Relaxed crystal structures

LaNbO4 (C2/c), relaxed in r2SCAN:
{"group": "C2/c", "cell": {"a": 7.4, "b": 11.562, "c": 5.241, "beta": 131.52}, "sites": [["La", "4e", 0, 0.6287, 0.25], ["Nb", "4e", 0, 0.1069, 0.25], ["O", "8f", 0.2386, 0.9664, 0.1791], ["O", "8f", 0.1497, 0.7949, 0.6602]]}

YNbO4 (C2/c), relaxed in r2SCAN:
{"group": "C2/c", "cell": {"a": 7.084, "b": 10.984, "c": 5.094, "beta": 131.81}, "sites": [["Y", "4e", 0, 0.6284, 0.25], ["Nb", "4e", 0, 0.1081, 0.25], ["O", "8f", 0.2469, 0.9676, 0.2016], ["O", "8f", 0.1603, 0.7896, 0.6617]]}

Li3NbO4 (I-43m), relaxed in r2SCAN:
{"group": "I-43m", "cell": {"a": 8.397}, "sites": [["Nb", "8c", 0.1406, 0.1406, 0.1406], ["Li", "24g", 0.3789, 0.3789, 0.1063], ["O", "8c", 0.8866, 0.8866, 0.8866], ["O", "24g", 0.123, 0.123, 0.3628]]}

Li3NbO4 (Pmn21), relaxed in r2SCAN:
{"group": "Pmn2_1", "cell": {"a": 6.505, "b": 5.603, "c": 4.895}, "sites": [["Li", "4b", 0.246, 0.3393, 0.99], ["Li", "2a", 0.5, 0.8144, 0.9914], ["Nb", "2a", 0, 0.8365, -0.0029], ["O", "4b", 0.2355, 0.6757, 0.889], ["O", "2a", 0, 0.1538, 0.8899], ["O", "2a", 0.5, 0.1656, 0.8767]]}

Li3NbO4 (I-42m), relaxed in r2SCAN:
{"group": "I-42m", "cell": {"a": 4.509, "c": 8.906}, "sites": [["Nb", "2a", 0, 0, 0], ["Li", "2b", 0, 0, 0.5], ["Li", "4d", 0, 0.5, 0.25], ["O", "8i", 0.2377, 0.2377, 0.1199]]}

Li3NbO4 (Pnma), relaxed in r2SCAN:
{"group": "Pnma", "cell": {"a": 11.028, "b": 6.477, "c": 5.178}, "sites": [["Li", "8d", 0.1691, 0.5065, 0.3227], ["Li", "4c", 0.415, 0.75, 0.1791], ["Nb", "4c", 0.4166, 0.25, 0.3227], ["O", "8d", 0.3359, 0.0169, 0.2082], ["O", "4c", 0.0747, 0.25, 0.2939], ["O", "4c", 0.0824, 0.75, 0.1833]]}

YNbO4 (I41/amd), relaxed in r2SCAN:
{"group": "I4_1/amd", "origin": 2, "cell": {"a": 7.246, "c": 6.661}, "sites": [["Y", "4a", 0, 0.75, 0.125], ["Nb", "4b", 0, 0.25, 0.375], ["O", "16h", 0, 0.4417, 0.1933]]}

LaNbO4 (I41/amd), relaxed in r2SCAN:
{"group": "I4_1/amd", "origin": 2, "cell": {"a": 7.59, "c": 6.88}, "sites": [["La", "4a", 0, 0.75, 0.125], ["Nb", "4b", 0, 0.25, 0.375], ["O", "16h", 0, 0.4343, 0.1995]]}

Mg3Nb2O8 (Cmce), relaxed in r2SCAN:
{"group": "Cmce", "cell": {"a": 6.124, "b": 11.86, "c": 8.575}, "sites": [["Mg", "4a", 0, 0, 0], ["Mg", "8e", 0.25, 0.1305, 0.25], ["Nb", "8f", 0, 0.3754, 0.1176], ["O", "8f", 0, 0.2434, 0.2322], ["O", "8f", 0, 0.0011, 0.2423], ["O", "16g", 0.2583, 0.1163, 0.0083]]}

Mg3Nb2O8 (P21/c), relaxed in r2SCAN:
{"group": "P2_1/n", "cell": {"a": 7.95, "b": 8.324, "c": 5.672, "beta": 99.56}, "sites": [["Mg", "4e", 0.5983, 0.1392, 0.1033], ["Mg", "2d", 0, 0, 0.5], ["Nb", "4e", 0.1861, 0.2023, 0.0612], ["O", "4e", 0.0225, 0.1458, 0.8058], ["O", "4e", 0.102, 0.2024, 0.3491], ["O", "4e", 0.2519, 0.3894, 0.9204], ["O", "4e", 0.3613, 0.0553, 0.0787]]}
